Relaxed structures: CaLu2Po4

One point defect at a time was put into CaLu2Po4: Lu vacancy (site 2 of 2); Po vacancy (5-fold site). The perfect cell has 28 atoms. In each cell the atoms and the lattice relaxed.

CaLu2Po4 (P2/m), relaxed in r2SCAN:
{"group": "P2/m", "cell": {"a": 7.6, "b": 4.439, "c": 7.86, "beta": 107.66}, "sites": [["Ca", "1a", 0, 0, 0], ["Lu", "1f", 0, 0.5, 0.5], ["Lu", "1g", 0.5, 0, 0.5], ["Po", "2m", 0.2477, 0, 0.7375], ["Po", "2n", 0.264, 0.5, 0.2565]]}

CaLu2Po4 (P2/m), relaxed in PBEsol:
{"group": "P2/m", "cell": {"a": 7.491, "b": 4.367, "c": 7.75, "beta": 107.67}, "sites": [["Ca", "1a", 0, 0, 0], ["Lu", "1f", 0, 0.5, 0.5], ["Lu", "1g", 0.5, 0, 0.5], ["Po", "2m", 0.2508, 0, 0.7418], ["Po", "2n", 0.2653, 0.5, 0.2531]]}

A neutral Lu vacancy (site 2 of 2) in CaLu2Po4 (P2/m), 28-atom cell, relaxed in r2SCAN:
{"group": "C2/m", "cell": {"a": 15.012, "b": 17.444, "c": 9.09, "beta": 123.19}, "sites": [["Ca", "2a", 0, 0, 0], ["Ca", "2b", 0, 0.5, 0], ["Ca", "4g", 0, 0.2457, 0], ["Lu", "2d", 0, 0.5, 0.5], ["Lu", "4h", 0, 0.2438, 0.5], ["Lu", "8j", 0.2474, 0.1231, 0.4986], ["Po", "4i", 0.2427, 0.5, 0.7431], ["Po", "4i", 0.2471, 0, 0.7397], ["Po", "8j", 0.0009, 0.3735, 0.2623], ["Po", "8j", 0.0013, 0.1228, 0.2626], ["Po", "8j", 0.2444, 0.2491, 0.7404]]}

A neutral Lu vacancy (site 2 of 2) in CaLu2Po4 (P2/m), 28-atom cell, relaxed in PBEsol:
{"group": "C2/m", "cell": {"a": 14.725, "b": 17.103, "c": 8.96, "beta": 123.03}, "sites": [["Ca", "2a", 0, 0, 0], ["Ca", "2b", 0, 0.5, 0], ["Ca", "4g", 0, 0.243, 0], ["Lu", "2d", 0, 0.5, 0.5], ["Lu", "4h", 0, 0.2447, 0.5], ["Lu", "8j", 0.2474, 0.1233, 0.4978], ["Po", "4i", 0.2433, 0.5, 0.748], ["Po", "4i", 0.244, 0, 0.7407], ["Po", "8j", 0.0016, 0.3732, 0.742], ["Po", "8j", 0.0016, 0.1199, 0.736], ["Po", "8j", 0.2449, 0.2488, 0.7452]]}

A neutral Po vacancy (5-fold site) in CaLu2Po4 (P2/m), 28-atom cell, relaxed in r2SCAN:
27
Lattice="5.1192 0 7.4446 -7.5333 8.7964 0.0273 -7.5333 -8.7964 0.0273" pbc="T T T"
Ca -7.458 -8.732 0.09
Ca -7.458 -4.462 0.09
Po -2.581 -4.434 1.937
Po -6.175 -2.215 1.942
Po -2.467 0.019 1.943
Po -6.173 2.199 1.925
Po -2.467 4.38 1.943
Po -6.175 6.614 1.942
Po -10.114 0.036 1.965
Lu -5.056 -8.679 3.727
Lu -5.056 -4.516 3.727
Lu -1.234 -2.219 3.733
Lu -1.097 2.199 3.725
Lu -8.767 -2.179 3.761
Lu -4.946 -0.011 3.754
Lu -8.747 2.199 3.751
Lu -4.946 4.409 3.754
Po -3.789 -2.272 5.55
Po -7.423 0.012 5.542
Po 0.08 -0.028 5.544
Po -3.71 2.199 5.522
Po -7.423 4.386 5.542
Po -3.789 6.67 5.55
Po -3.764 -6.597 5.605
Po -7.453 -4.37 5.571
Ca -2.463 -0.025 7.47
Ca -2.463 4.423 7.47

A neutral Po vacancy (5-fold site) in CaLu2Po4 (P2/m), 28-atom cell, relaxed in PBEsol:
27
Lattice="5.0396 0 7.3192 -7.4301 8.6578 0.0365 -7.4301 -8.6578 0.0365" pbc="T T T"
Ca -7.325 -8.556 0.128
Ca -7.325 -4.431 0.128
Po -2.575 -4.367 1.871
Po -6.074 -2.176 1.896
Po -10.005 0.038 1.908
Po -2.459 0.016 1.874
Po -6.072 2.164 1.88
Po -2.459 4.313 1.874
Po -6.074 6.505 1.896
Lu -4.998 -8.534 3.662
Lu -4.998 -4.452 3.662
Lu -1.225 -2.185 3.669
Lu -8.655 -2.144 3.706
Lu -4.879 -0.018 3.704
Lu -8.629 2.164 3.699
Lu -1.104 2.164 3.668
Lu -4.879 4.347 3.704
Po -3.738 -6.493 5.543
Po -7.343 -4.299 5.521
Po -3.754 -2.265 5.488
Po -7.308 0.009 5.491
Po 0.088 -0.029 5.485
Po -3.683 2.164 5.463
Po -7.308 4.32 5.491
Po -3.754 6.594 5.488
Ca -2.444 -0.033 7.353
Ca -2.444 4.362 7.353
